Relaxed structures from a DFT study of the Σ17 (223)[1-10] symmetric tilt grain boundary in fluorite CoSi2

They can include metastable forms and reference structures, such as a clean host or a free molecule. Learned potentials proposed many of the starting structures, and made any amorphous part.

One form of the boundary (40 Co and 80 Si atoms), relaxed in r2SCAN:
120
Lattice="3.7587 0 0 0 15.4973 0 0 0 26.0521" pbc="T T T"
Co 1.879 12.557 0.036
Si 0 7.094 0.197
Si 1.879 14.844 0.302
Co 0 9.411 0.495
Si 1.879 3.918 0.796
Si 0 11.668 0.98
Co 1.879 6.175 1.205
Si 1.879 8.459 1.397
Si 0 0.706 1.575
Co 0 3.007 1.805
Si 0 5.287 2.2
Si 1.879 12.944 2.255
Co 1.879 15.232 2.582
Si 1.879 2.096 2.71
Si 0 9.882 2.713
Si 1.879 6.562 3.444
Co 0 12.099 3.492
Si 0 14.406 3.513
Co 1.879 8.931 3.61
Si 0 3.531 4.048
Si 1.879 11.103 4.272
Si 0 8.007 4.42
Co 0 5.798 4.593
Co 1.879 13.442 4.614
Si 1.879 0.323 4.722
Co 1.879 2.548 4.893
Si 1.879 4.764 5.521
Si 0 1.61 5.742
Si 1.879 9.041 5.744
Si 0 12.457 5.918
Co 0 14.805 5.854
Si 0 7.38 6.781
Co 0 5.115 7.034
Si 1.879 15.214 7.077
Si 1.879 10.672 7.42
Si 0 2.929 7.62
Co 1.879 8.311 7.755
Si 1.879 6.019 8.06
Co 0 11.627 8.132
Si 0 13.9 8.14
Si 0 9.301 8.714
Si 1.879 1.553 8.852
Co 1.879 14.753 9.171
Si 0 4.764 9.342
Si 1.879 12.474 9.305
Co 0 2.46 9.779
Si 1.879 7.921 10.014
Si 0 0.17 10.156
Co 1.879 5.634 10.306
Si 0 11.136 10.544
Si 1.879 3.371 10.782
Co 0 8.871 10.966
Si 0 6.574 11.279
Si 1.879 14.324 11.412
Co 1.879 12.025 11.535
Si 1.879 9.76 11.952
Si 0 2.024 12.055
Co 0 15.234 12.385
Si 1.879 5.201 12.562
Si 0 12.917 12.56
Co 1.879 2.94 13.062
Si 0 8.403 13.223
Si 1.879 0.653 13.329
Co 0 6.086 13.521
Si 1.879 11.579 13.822
Si 0 3.829 14.006
Co 1.879 9.322 14.231
Si 1.879 7.038 14.423
Si 0 14.791 14.601
Co 0 12.49 14.831
Si 0 10.21 15.226
Si 1.879 2.553 15.281
Co 1.879 0.266 15.608
Si 0 5.615 15.739
Si 1.879 13.402 15.736
Si 0 1.091 16.539
Co 0 3.398 16.518
Si 1.879 8.936 16.47
Co 1.879 6.566 16.636
Si 0 11.966 17.074
Si 1.879 4.394 17.298
Si 0 7.49 17.446
Co 1.879 2.055 17.64
Co 0 9.7 17.619
Si 1.879 15.174 17.748
Co 1.879 12.949 17.919
Si 1.879 10.733 18.547
Si 1.879 6.456 18.77
Si 0 13.887 18.768
Co 0 0.692 18.88
Si 0 3.04 18.944
Si 0 8.118 19.808
Si 1.879 0.283 20.103
Co 0 10.382 20.06
Si 1.879 4.826 20.446
Si 0 12.569 20.646
Co 1.879 7.187 20.781
Si 1.879 9.479 21.086
Si 0 1.598 21.166
Co 0 3.87 21.158
Si 0 6.196 21.74
Si 1.879 13.945 21.878
Co 1.879 0.745 22.197
Si 1.879 3.023 22.331
Si 0 10.734 22.368
Co 0 13.037 22.805
Si 1.879 7.577 23.04
Si 0 15.327 23.182
Co 1.879 9.864 23.332
Si 0 4.361 23.57
Si 1.879 12.126 23.808
Co 0 6.627 23.992
Si 0 8.923 24.305
Si 1.879 1.173 24.438
Co 1.879 3.472 24.561
Si 1.879 5.738 24.978
Si 0 13.473 25.081
Co 0 0.263 25.411
Si 0 2.58 25.586
Si 1.879 10.296 25.588

One form of the boundary (80 Co and 160 Si atoms), relaxed in r2SCAN:
240
Lattice="7.5173 0 0 3.7587 15.4973 0 0 0 26.1115" pbc="T T T"
Co 5.638 11.222 0.06
Co 9.397 11.236 0.061
Si 3.764 5.751 0.515
Si 7.512 5.751 0.515
Si 5.638 13.495 0.476
Si 9.397 13.505 0.486
Co 3.777 8.039 0.823
Co 7.499 8.039 0.823
Si 1.879 2.569 1.066
Si 5.638 2.579 1.063
Si 3.766 10.335 1.087
Si 7.51 10.335 1.087
Co 1.879 4.833 1.495
Co 5.638 4.85 1.528
Si 3.757 14.848 1.743
Si 7.519 14.848 1.743
Si 1.879 7.125 1.777
Si 5.638 7.135 1.821
Co 3.761 1.671 2.011
Co 7.515 1.671 2.011
Si 5.638 11.678 2.338
Si 9.397 11.681 2.338
Si 3.767 3.941 2.459
Si 7.509 3.941 2.459
Co 5.638 13.939 2.759
Co 9.397 13.934 2.769
Si 1.879 0.725 2.931
Si 5.638 0.72 2.909
Si 3.756 8.491 3.063
Si 7.52 8.491 3.063
Co 3.754 10.791 3.353
Co 7.522 10.791 3.353
Si 1.879 5.263 3.682
Si 5.638 5.302 3.765
Si 3.761 13.058 3.768
Si 7.515 13.058 3.768
Co 1.879 7.497 4.069
Co 5.638 7.609 4.079
Si 3.758 2.121 4.222
Si 7.518 2.121 4.222
Si 5.638 9.887 4.275
Si 9.397 9.866 4.251
Co 3.733 4.395 4.838
Co 7.543 4.395 4.838
Si 3.814 6.681 5.014
Si 7.462 6.681 5.014
Si 5.638 14.321 5.003
Si 9.397 14.302 5.023
Co 5.638 1.148 5.13
Co 1.879 1.177 5.163
Si 5.638 3.363 5.491
Si 1.879 3.35 5.605
Si 3.779 11.272 5.603
Si 7.497 11.272 5.603
Si 3.78 0.278 5.987
Si 7.496 0.278 5.987
Co 1.879 5.577 6.104
Si 9.397 8.095 6.192
Co 3.776 13.551 6.169
Co 7.5 13.551 6.169
Si 5.638 7.963 6.352
Co 9.397 10.339 6.433
Co 5.638 10.244 6.484
Si 5.638 12.477 7.105
Si 9.397 12.534 7.079
Si 1.879 1.316 7.297
Si 5.638 1.525 7.305
Co 3.624 7.061 7.327
Co 7.651 7.061 7.327
Si 3.737 9.331 7.289
Si 7.539 9.331 7.289
Si 3.563 4.74 7.495
Si 7.713 4.74 7.495
Co 5.638 3.93 7.62
Si 5.638 6.271 8.108
Si 3.749 15.132 8.326
Si 7.527 15.132 8.326
Si 1.879 7.615 8.639
Co 3.761 12.867 8.586
Co 7.515 12.867 8.586
Si 1.879 2.921 8.997
Si 3.799 10.682 9.141
Si 7.477 10.682 9.141
Co 1.879 0.545 9.31
Co 5.638 0.522 9.317
Si 5.638 2.719 9.377
Si 9.397 13.743 9.609
Si 5.638 13.759 9.609
Co 3.754 3.88 9.74
Co 7.522 3.88 9.74
Si 3.69 6.186 9.665
Si 7.586 6.186 9.665
Si 3.711 1.493 10.308
Si 7.565 1.493 10.308
Si 5.638 9.284 10.373
Si 9.397 9.322 10.424
Co 5.638 7.003 10.478
Co 1.879 7.023 10.736
Si 1.879 4.733 10.9
Si 5.638 4.76 10.912
Si 3.763 12.504 10.887
Si 7.513 12.504 10.887
Co 3.761 10.21 11.305
Co 7.515 10.21 11.305
Si 1.879 0.144 11.592
Si 5.638 0.14 11.591
Si 3.796 7.914 11.642
Si 7.48 7.914 11.642
Co 5.638 13.369 11.859
Co 9.397 13.359 11.861
Si 3.758 3.376 12.141
Si 7.518 3.376 12.141
Si 5.638 11.096 12.311
Si 9.397 11.11 12.304
Co 3.757 1.108 12.541
Co 7.519 1.108 12.541
Si 5.638 6.562 12.837
Si 3.756 14.304 12.833
Si 7.52 14.304 12.833
Si 1.879 6.549 12.949
Co 1.879 4.261 13.116
Co 5.638 4.275 13.116
Si 1.879 1.993 13.542
Si 5.638 2.002 13.532
Si 3.764 9.747 13.571
Si 7.512 9.747 13.571
Co 3.777 7.459 13.878
Co 7.499 7.459 13.878
Si 3.766 5.162 14.143
Si 7.51 5.162 14.143
Si 5.638 12.919 14.118
Si 9.397 12.929 14.122
Co 5.638 10.647 14.584
Co 9.397 10.664 14.551
Si 3.757 0.649 14.798
Si 7.519 0.649 14.798
Si 9.397 8.373 14.833
Si 5.638 8.362 14.877
Co 3.761 13.826 15.067
Co 7.515 13.826 15.067
Si 1.879 3.817 15.394
Si 5.638 3.819 15.394
Si 3.767 11.556 15.515
Si 7.509 11.556 15.515
Co 1.879 1.564 15.825
Co 5.638 1.558 15.815
Si 5.638 14.777 15.965
Si 9.397 14.772 15.987
Si 3.756 7.007 16.119
Si 7.52 7.007 16.119
Co 3.754 4.706 16.409
Co 7.522 4.706 16.409
Si 9.397 10.235 16.737
Si 3.761 2.439 16.824
Si 7.515 2.439 16.824
Si 5.638 10.195 16.821
Co 5.638 7.889 17.134
Co 9.397 8 17.125
Si 1.879 5.631 17.307
Si 5.638 5.611 17.331
Si 3.758 13.376 17.277
Si 7.518 13.376 17.277
Co 3.733 11.103 17.893
Co 7.543 11.103 17.893
Si 1.879 1.195 18.078
Si 5.638 1.176 18.059
Si 3.814 8.816 18.07
Si 7.462 8.816 18.07
Co 5.638 14.349 18.186
Co 9.397 14.321 18.219
Si 5.638 12.134 18.547
Si 3.779 4.225 18.659
Si 7.497 4.225 18.659
Si 9.397 12.147 18.66
Si 3.78 15.22 19.042
Si 7.496 15.22 19.042
Co 3.776 1.947 19.225
Co 7.5 1.947 19.225
Si 1.879 7.402 19.248
Co 9.397 9.921 19.16
Si 5.638 7.534 19.407
Co 1.879 5.159 19.488
Co 5.638 5.254 19.54
Si 1.879 2.963 20.135
Si 5.638 3.021 20.161
Si 3.737 6.167 20.345
Si 7.539 6.167 20.345
Co 3.624 8.437 20.382
Co 7.651 8.437 20.382
Si 5.638 13.972 20.361
Si 9.397 14.181 20.353
Si 3.563 10.757 20.551
Si 7.713 10.757 20.551
Co 5.638 11.567 20.676
Si 5.638 9.226 21.163
Si 3.749 0.366 21.382
Si 7.527 0.366 21.382
Co 3.761 2.631 21.641
Co 7.515 2.631 21.641
Si 9.397 7.883 21.694
Si 9.397 12.577 22.053
Si 3.799 4.816 22.197
Si 7.477 4.816 22.197
Si 5.638 12.778 22.433
Co 5.638 14.975 22.372
Co 9.397 14.952 22.366
Si 5.638 1.738 22.665
Si 1.879 1.754 22.665
Si 3.69 9.311 22.721
Si 7.586 9.311 22.721
Co 3.754 11.617 22.796
Co 7.522 11.617 22.796
Si 5.638 6.213 23.429
Si 3.711 14.004 23.364
Si 7.565 14.004 23.364
Si 1.879 6.176 23.48
Co 5.638 8.494 23.534
Co 9.397 8.474 23.792
Si 3.763 2.994 23.943
Si 7.513 2.994 23.943
Si 5.638 10.738 23.968
Si 9.397 10.764 23.955
Co 3.761 5.288 24.361
Co 7.515 5.288 24.361
Si 5.638 15.358 24.646
Si 9.397 15.353 24.648
Si 3.796 7.583 24.698
Si 7.48 7.583 24.698
Co 1.879 2.138 24.916
Co 5.638 2.129 24.915
Si 3.758 12.121 25.197
Si 7.518 12.121 25.197
Si 1.879 4.387 25.36
Si 5.638 4.401 25.367
Co 3.757 14.389 25.597
Co 7.519 14.389 25.597
Si 3.756 1.193 25.888
Si 7.52 1.193 25.888
Si 5.638 8.935 25.893
Si 9.397 8.949 26.004

One form of the boundary (40 Co and 80 Si atoms), relaxed in r2SCAN:
120
Lattice="3.7587 0 0 0 15.4973 0 0 0 26.1471" pbc="T T T"
Si 2.819 1.376 0.256
Si 0.94 9.119 0.353
Co 2.819 3.652 0.643
Si 0.94 13.672 0.835
Si 2.819 5.939 0.953
Co 0.94 0.464 1.215
Si 0.94 2.755 1.605
Si 2.819 10.458 1.627
Co 2.819 12.768 1.817
Si 0.94 7.269 2.217
Si 2.819 15.031 2.157
Co 0.94 9.534 2.65
Si 0.94 11.845 2.771
Si 2.819 4.104 2.874
Co 2.819 6.388 3.238
Si 0.94 0.912 3.388
Si 2.819 8.649 3.61
Co 0.94 3.228 3.959
Si 2.819 13.208 4.035
Si 0.94 5.517 4.157
Co 2.819 0.001 4.434
Si 2.819 2.229 4.711
Si 0.94 9.844 4.871
Co 0.94 12.242 5.031
Si 0.94 14.514 5.239
Si 2.819 6.818 5.467
Co 0.94 1.277 5.724
Si 2.819 11.288 5.791
Co 2.819 9.006 6.066
Si 0.94 3.5 6.205
Si 2.819 4.992 6.924
Co 0.94 10.813 7.101
Si 0.94 13.131 7.225
Si 2.819 0.776 7.283
Si 0.94 8.602 7.501
Co 2.819 14.072 8.052
Co 0.94 1.882 8.262
Si 2.819 11.789 8.284
Si 0.94 4.125 8.465
Si 0.94 15.115 8.823
Si 2.819 7.291 8.925
Co 2.819 5.078 9.175
Si 2.819 2.662 9.394
Si 0.94 10.436 9.458
Co 0.94 8.164 9.735
Si 2.819 13.643 10.231
Si 0.94 5.931 10.254
Co 2.819 11.346 10.452
Si 0.94 1.377 10.642
Si 2.819 9.081 10.799
Co 0.94 14.593 11.074
Si 0.94 12.279 11.449
Si 2.819 4.563 11.456
Co 2.819 2.268 11.626
Si 2.819 0.009 12.046
Si 0.94 7.749 12.072
Co 0.94 5.466 12.455
Si 0.94 3.165 12.643
Si 2.819 10.934 12.725
Co 2.819 8.654 13.041
Si 0.94 14.122 13.329
Si 2.819 6.378 13.427
Co 0.94 11.845 13.716
Si 2.819 1.826 13.908
Si 0.94 9.558 14.026
Co 2.819 15.033 14.288
Si 0.94 5.039 14.7
Si 2.819 12.742 14.679
Co 0.94 2.73 14.89
Si 0.94 0.467 15.231
Si 2.819 8.228 15.29
Co 2.819 5.963 15.723
Si 2.819 3.653 15.844
Si 0.94 11.394 15.947
Co 0.94 9.109 16.311
Si 2.819 14.585 16.461
Si 0.94 6.849 16.684
Co 2.819 12.269 17.032
Si 0.94 2.29 17.108
Si 2.819 9.98 17.231
Co 0.94 -0.001 17.508
Si 0.94 13.268 17.785
Si 2.819 5.653 17.944
Co 2.819 3.255 18.104
Si 2.819 0.983 18.313
Si 0.94 8.679 18.54
Co 2.819 14.22 18.798
Si 0.94 4.209 18.864
Co 0.94 6.492 19.139
Si 2.819 11.997 19.278
Si 0.94 10.505 19.998
Co 2.819 4.684 20.174
Si 2.819 2.367 20.298
Si 0.94 14.722 20.357
Si 2.819 6.895 20.574
Co 0.94 1.426 21.125
Co 2.819 13.615 21.335
Si 0.94 3.708 21.357
Si 2.819 11.373 21.538
Si 2.819 0.382 21.897
Si 0.94 8.206 21.999
Co 0.94 10.42 22.249
Si 2.819 5.061 22.531
Si 0.94 12.836 22.468
Co 2.819 7.333 22.808
Si 0.94 1.854 23.304
Si 2.819 9.567 23.327
Co 0.94 4.151 23.526
Si 2.819 14.12 23.716
Si 0.94 6.417 23.873
Co 2.819 0.904 24.148
Si 2.819 3.218 24.523
Si 0.94 10.934 24.529
Co 0.94 13.229 24.7
Si 2.819 7.749 25.146
Si 0.94 15.489 25.119
Co 2.819 10.031 25.528
Si 2.819 12.332 25.717
Si 0.94 4.564 25.799
Co 0.94 6.844 26.114

One form of the boundary (40 Co and 80 Si atoms), relaxed in r2SCAN:
120
Lattice="3.7587 0 0 0 15.4973 0 0 0 26.0736" pbc="T T T"
Si 2.819 6.487 0.018
Si 0.94 14.257 0.329
Co 2.819 8.732 0.564
Si 2.819 11.077 0.808
Si 0.94 3.232 0.965
Co 0.94 5.632 0.996
Si 0.94 7.857 1.532
Si 2.819 0.038 1.638
Si 2.819 4.694 1.803
Co 2.819 2.426 2.108
Si 0.94 12.378 2.063
Co 0.94 14.597 2.7
Si 2.819 9.213 2.754
Co 2.819 11.476 3.015
Si 0.94 1.352 3.051
Si 0.94 5.903 3.213
Si 2.819 13.666 3.838
Co 2.819 4.706 4.003
Co 0.94 8.304 4.128
Si 0.94 10.741 4.202
Si 2.819 2.467 4.372
Si 2.819 7.025 4.468
Si 0.94 15.024 5.002
Si 0.94 4.073 5.183
Co 0.94 1.769 5.438
Co 2.819 11.684 5.385
Si 2.819 9.394 5.502
Si 2.819 5.426 6.116
Co 2.819 14.154 6.174
Si 0.94 12.434 6.395
Si 2.819 0.901 6.525
Si 0.94 7.671 6.615
Si 0.94 2.908 7.326
Co 0.94 5.304 7.286
Co 2.819 8.693 7.621
Si 2.819 11.036 7.575
Si 0.94 14.143 8.097
Si 2.819 6.529 8.239
Si 0.94 9.572 8.511
Co 0.94 11.844 8.684
Si 2.819 2.022 8.767
Co 2.819 15.225 8.79
Co 0.94 3.039 9.541
Si 2.819 12.983 9.51
Si 0.94 5.345 9.564
Si 0.94 0.682 9.975
Si 2.819 8.515 9.962
Co 2.819 6.276 10.462
Si 2.819 3.944 10.644
Co 0.94 9.601 10.775
Si 0.94 11.882 10.923
Si 0.94 7.243 11.321
Si 2.819 14.96 11.255
Co 2.819 12.767 11.808
Si 0.94 2.612 11.89
Si 2.819 10.424 11.858
Co 0.94 0.354 12.289
Si 2.819 5.785 12.664
Co 2.819 3.494 12.849
Si 0.94 13.626 12.831
Si 0.94 9.01 13.054
Si 2.819 1.24 13.366
Co 0.94 6.765 13.601
Si 0.94 4.42 13.845
Co 2.819 9.865 14.033
Si 2.819 12.266 14.002
Si 2.819 7.64 14.569
Si 0.94 15.46 14.675
Si 0.94 10.804 14.84
Si 2.819 3.119 15.1
Co 0.94 13.072 15.145
Co 2.819 0.9 15.737
Si 0.94 6.284 15.79
Co 0.94 4.021 16.052
Si 2.819 14.145 16.088
Si 2.819 9.594 16.249
Si 0.94 1.832 16.875
Co 0.94 10.792 17.04
Si 2.819 4.757 17.239
Co 2.819 7.194 17.165
Si 0.94 13.03 17.409
Si 0.94 8.473 17.505
Si 2.819 0.473 18.039
Si 2.819 11.424 18.219
Co 0.94 3.813 18.422
Si 0.94 6.103 18.539
Co 2.819 13.728 18.475
Co 0.94 1.343 19.211
Si 0.94 10.071 19.153
Si 2.819 3.063 19.432
Si 0.94 14.597 19.562
Si 2.819 7.826 19.652
Co 2.819 10.194 20.323
Si 2.819 12.589 20.363
Si 0.94 4.462 20.612
Co 0.94 6.804 20.658
Si 2.819 1.355 21.133
Si 0.94 8.969 21.275
Si 2.819 5.926 21.548
Co 2.819 3.653 21.72
Co 0.94 0.273 21.827
Si 0.94 13.475 21.804
Si 0.94 2.514 22.547
Si 2.819 10.152 22.601
Co 2.819 12.458 22.578
Si 0.94 6.983 22.998
Si 2.819 14.816 23.011
Co 0.94 9.222 23.499
Si 0.94 11.554 23.681
Co 2.819 5.896 23.812
Si 2.819 3.616 23.96
Si 0.94 0.537 24.292
Si 2.819 8.255 24.358
Co 0.94 2.73 24.845
Si 0.94 5.073 24.895
Si 2.819 12.885 24.927
Co 2.819 15.143 25.326
Si 0.94 9.713 25.701
Si 2.819 1.872 25.867
Co 0.94 12.003 25.886

One form of the boundary (38 Co and 76 Si atoms), relaxed in r2SCAN:
114
Lattice="3.7587 0 0 0 15.4973 0 0 0 24.8186" pbc="T T T"
Co 0 10.198 0.332
Si 0 12.463 0.629
Si 1.879 4.739 0.653
Co 1.879 7.033 0.992
Si 0 1.587 1.303
Si 1.879 9.301 1.308
Co 0 3.876 1.799
Si 0 6.174 1.83
Si 1.879 13.782 1.925
Co 1.879 0.615 2.223
Si 1.879 2.881 2.599
Si 0 10.566 2.589
Co 0 12.826 2.901
Si 0 15.134 3.059
Si 1.879 7.236 3.319
Co 1.879 9.596 3.627
Si 0 4.853 3.9
Si 1.879 11.896 3.905
Si 1.879 1.081 4.448
Si 0 8.829 4.504
Si 0 13.327 5.049
Co 1.879 5.689 5.069
Co 0 0.124 5.227
Si 1.879 3.397 5.226
Si 0 6.83 5.79
Si 1.879 10.047 5.983
Co 0 4.254 6.147
Si 1.879 14.691 6.114
Co 1.879 12.36 6.239
Si 0 2 6.527
Co 1.879 7.462 6.981
Si 1.879 5.213 7.291
Co 0 10.694 7.352
Si 0 12.925 7.541
Si 0 8.438 7.9
Si 1.879 0.694 8.087
Co 1.879 13.895 8.28
Si 0 3.925 8.505
Si 1.879 11.511 8.545
Co 0 1.646 8.84
Si 1.879 7.148 9.193
Si 0 14.846 9.278
Co 1.879 4.846 9.483
Si 1.879 2.582 9.847
Si 0 10.272 9.75
Co 0 8.036 10.162
Si 0 5.747 10.472
Si 1.879 13.471 10.538
Co 1.879 11.182 10.794
Si 0 1.185 11.136
Si 1.879 8.907 11.148
Co 0 14.379 11.486
Si 1.879 4.399 11.763
Si 0 12.083 11.833
Co 1.879 2.111 12.072
Si 0 7.561 12.383
Si 1.879 15.327 12.397
Co 0 5.299 12.741
Si 0 3.034 13.038
Si 1.879 10.758 13.062
Co 1.879 8.464 13.401
Si 1.879 6.197 13.718
Si 0 13.91 13.712
Si 0 9.323 14.239
Co 0 11.622 14.208
Si 1.879 1.715 14.335
Co 1.879 14.882 14.632
Si 0 4.931 14.999
Si 1.879 12.617 15.008
Co 0 2.672 15.31
Si 0 0.363 15.468
Si 1.879 8.261 15.728
Co 1.879 5.901 16.036
Si 1.879 3.601 16.314
Si 0 10.644 16.309
Si 0 6.668 16.913
Si 1.879 14.417 16.858
Si 0 2.17 17.458
Co 1.879 9.808 17.478
Si 1.879 12.101 17.635
Co 0 15.374 17.636
Si 0 8.667 18.2
Si 1.879 5.451 18.393
Si 1.879 0.806 18.523
Co 1.879 3.137 18.648
Co 0 11.243 18.556
Si 0 13.497 18.937
Co 1.879 8.035 19.39
Si 1.879 10.284 19.7
Co 0 4.803 19.762
Si 0 2.572 19.951
Si 0 7.059 20.309
Si 1.879 14.803 20.496
Co 1.879 1.603 20.689
Si 0 11.572 20.914
Si 1.879 3.986 20.955
Co 0 13.851 21.249
Si 1.879 8.349 21.602
Si 0 0.652 21.687
Co 1.879 10.651 21.892
Si 0 5.226 22.16
Si 1.879 12.915 22.256
Co 0 7.461 22.571
Si 1.879 2.027 22.947
Si 0 9.751 22.881
Co 1.879 4.315 23.204
Si 0 14.313 23.545
Si 1.879 6.59 23.557
Co 0 1.119 23.896
Si 0 3.414 24.243
Si 1.879 11.098 24.172
Co 1.879 13.386 24.482
Si 1.879 0.17 24.806
Si 0 7.936 24.793

The cleaved cell (40 Co and 80 Si atoms), relaxed in r2SCAN:
120
Lattice="3.7587 0 0 0 15.4973 0 0 0 39.0736" pbc="T T F"
Si 2.819 4.731 6.71
Si 0.94 7.915 7.195
Co 0.94 5.638 7.458
Si 0.94 3.451 7.879
Si 2.819 11.176 7.905
Co 2.819 8.876 8.05
Si 2.819 6.618 8.411
Si 0.94 14.339 8.599
Co 0.94 12.093 8.777
Si 0.94 9.806 8.988
Si 2.819 1.974 9.067
Co 2.819 15.293 9.439
Si 0.94 5.227 9.725
Si 2.819 13.002 9.782
Co 0.94 2.91 10.018
Si 2.819 8.424 10.296
Si 0.94 0.646 10.486
Co 2.819 6.137 10.667
Si 2.819 3.849 10.945
Si 0.94 11.678 11.025
Co 0.94 9.361 11.226
Si 0.94 7.068 11.612
Si 2.819 14.842 11.714
Co 2.819 12.583 12.059
Si 2.819 10.284 12.166
Si 0.94 2.463 12.302
Co 0.94 0.205 12.772
Si 2.819 5.703 12.922
Si 0.94 13.452 13.091
Co 2.819 3.413 13.18
Si 0.94 8.857 13.438
Si 2.819 1.138 13.733
Co 0.94 6.633 13.927
Si 0.94 4.324 14.144
Si 2.819 12.133 14.281
Co 2.819 9.753 14.379
Si 2.819 7.521 14.872
Si 0.94 15.321 15.051
Si 0.94 10.689 15.174
Si 2.819 3.027 15.441
Co 0.94 12.95 15.452
Co 2.819 0.809 16.086
Si 0.94 6.193 16.124
Co 0.94 3.934 16.35
Si 2.819 14.028 16.382
Si 2.819 9.47 16.594
Si 0.94 1.747 17.186
Co 0.94 10.66 17.378
Si 2.819 4.701 17.546
Co 2.819 7.091 17.502
Si 0.94 12.903 17.711
Si 0.94 8.352 17.849
Si 2.819 0.367 18.363
Si 2.819 11.3 18.551
Co 0.94 3.766 18.712
Co 2.819 13.613 18.766
Si 0.94 6.055 18.947
Co 0.94 1.262 19.496
Si 0.94 9.952 19.503
Si 2.819 3.001 19.668
Si 0.94 14.51 19.829
Si 2.819 7.69 20.12
Co 2.819 10.078 20.67
Si 2.819 12.493 20.671
Si 0.94 4.387 20.931
Co 0.94 6.696 21.119
Si 2.819 1.252 21.347
Si 0.94 8.897 21.669
Co 2.819 3.479 21.908
Co 0.94 0.212 22.054
Si 2.819 5.757 22.125
Si 0.94 13.423 22.084
Si 0.94 2.501 22.768
Si 2.819 10.138 22.949
Co 2.819 12.439 22.886
Si 2.819 14.809 23.207
Si 0.94 7.004 23.456
Co 0.94 9.267 23.876
Si 0.94 11.576 23.996
Si 2.819 3.844 24.133
Co 2.819 6.104 24.406
Si 0.94 0.63 24.493
Si 2.819 8.353 24.813
Co 0.94 2.888 25.026
Si 2.819 12.926 25.213
Si 0.94 5.189 25.396
Co 2.819 15.21 25.44
Si 2.819 1.97 25.933
Si 0.94 9.733 26.094
Co 0.94 12.033 26.199
Si 0.94 14.321 26.482
Si 2.819 6.543 26.679
Co 2.819 8.812 27.063
Si 2.819 11.148 27.22
Si 0.94 3.386 27.284
Co 0.94 5.67 27.665
Si 2.819 0.159 27.764
Si 0.94 7.934 28.08
Co 2.819 2.427 28.183
Si 0.94 12.473 28.433
Si 2.819 4.704 28.599
Co 0.94 14.752 28.748
Si 0.94 1.514 29.138
Si 2.819 9.3 29.215
Co 2.819 11.601 29.421
Si 2.819 13.86 29.704
Si 0.94 6.107 29.915
Si 2.819 2.843 30.453
Co 0.94 8.517 30.462
Si 0.94 10.891 30.629
Co 2.819 5.123 30.858
Si 0.94 15.15 31.019
Si 2.819 7.277 31.179
Co 0.94 1.912 31.395
Si 0.94 4.156 31.668
Si 2.819 9.539 31.772
Co 2.819 11.743 31.882
Co 2.819 14.157 31.927
Si 2.819 0.925 32.201
Si 0.94 12.869 32.363

The cleaved cell (40 Co and 80 Si atoms), relaxed in r2SCAN under constraints:
120
Lattice="3.7587 0 0 0 15.4973 0 0 0 39.0736" pbc="T T F"
Si 2.819 4.857 6.655
Si 0.94 8.035 7.121
Co 0.94 5.766 7.4
Si 0.94 3.581 7.818
Si 2.819 11.302 7.871
Co 2.819 8.997 7.975
Si 2.819 6.744 8.356
Si 0.94 14.452 8.541
Co 0.94 12.211 8.759
Si 0.94 9.919 8.904
Si 2.819 2.098 9.005
Co 2.819 15.413 9.361
Si 0.94 5.354 9.67
Si 2.819 13.128 9.755
Co 0.94 3.038 9.952
Si 2.819 8.552 10.227
Si 0.94 0.774 10.409
Co 2.819 6.265 10.617
Si 2.819 3.975 10.893
Si 0.94 11.833 11.014
Co 0.94 9.507 11.14
Si 0.94 7.198 11.56
Si 2.819 14.97 11.637
Si 2.819 10.424 12.104
Co 2.819 12.73 12.051
Si 0.94 2.586 12.23
Co 0.94 0.335 12.686
Si 2.819 5.813 12.877
Co 2.819 3.494 13.127
Si 0.94 13.626 13.109
Si 0.94 9.01 13.332
Si 2.819 1.24 13.644
Co 0.94 6.765 13.879
Si 0.94 4.42 14.123
Co 2.819 9.865 14.311
Si 2.819 12.266 14.28
Si 2.819 7.64 14.847
Si 0.94 15.46 14.953
Si 0.94 10.804 15.117
Si 2.819 3.119 15.378
Co 0.94 13.072 15.422
Co 2.819 0.9 16.015
Si 0.94 6.284 16.068
Co 0.94 4.021 16.329
Si 2.819 14.145 16.366
Si 2.819 9.594 16.527
Si 0.94 1.832 17.152
Co 0.94 10.792 17.318
Co 2.819 7.194 17.443
Si 2.819 4.757 17.516
Si 0.94 13.03 17.687
Si 0.94 8.473 17.782
Si 2.819 0.473 18.317
Si 2.819 11.424 18.497
Co 0.94 3.813 18.7
Si 0.94 6.103 18.817
Co 2.819 13.728 18.753
Si 0.94 10.071 19.431
Co 0.94 1.343 19.489
Si 2.819 3.063 19.71
Si 0.94 14.597 19.84
Si 2.819 7.826 19.93
Co 2.819 10.194 20.601
Si 2.819 12.589 20.641
Si 0.94 4.462 20.89
Co 0.94 6.804 20.935
Si 2.819 1.355 21.411
Si 0.94 8.969 21.553
Si 2.819 5.926 21.826
Co 2.819 3.653 21.998
Co 0.94 0.273 22.104
Si 0.94 13.475 22.082
Si 0.94 2.514 22.824
Si 2.819 10.152 22.879
Co 2.819 12.458 22.856
Si 0.94 6.983 23.276
Si 2.819 14.816 23.289
Co 0.94 9.222 23.776
Si 0.94 11.554 23.959
Co 2.819 5.896 24.09
Si 2.819 3.616 24.237
Si 0.94 0.537 24.57
Si 2.819 8.255 24.636
Co 0.94 2.73 25.122
Si 0.94 5.073 25.173
Si 2.819 12.885 25.205
Co 2.819 15.143 25.604
Si 0.94 9.713 25.979
Si 2.819 1.866 26.052
Co 0.94 11.988 26.18
Si 2.819 6.432 26.436
Si 0.94 14.257 26.598
Co 2.819 8.711 26.868
Si 2.819 11.06 27.169
Si 0.94 3.311 27.328
Co 0.94 5.615 27.478
Si 2.819 0.068 27.907
Si 0.94 7.863 27.899
Co 2.819 2.365 28.263
Si 0.94 12.399 28.426
Si 2.819 4.676 28.491
Co 0.94 14.649 28.882
Si 2.819 9.191 29.017
Si 0.94 1.442 29.198
Co 2.819 11.459 29.388
Si 0.94 6.089 29.753
Si 2.819 13.721 29.849
Co 0.94 8.528 30.302
Si 2.819 2.849 30.494
Si 0.94 10.943 30.62
Co 2.819 5.147 30.737
Si 2.819 7.297 31.023
Si 0.94 15.155 31.124
Co 0.94 1.936 31.434
Si 2.819 9.592 31.531
Si 0.94 4.205 31.589
Co 2.819 11.806 31.792
Co 2.819 14.188 32.06
Si 2.819 0.955 32.258
Si 0.94 12.863 32.418
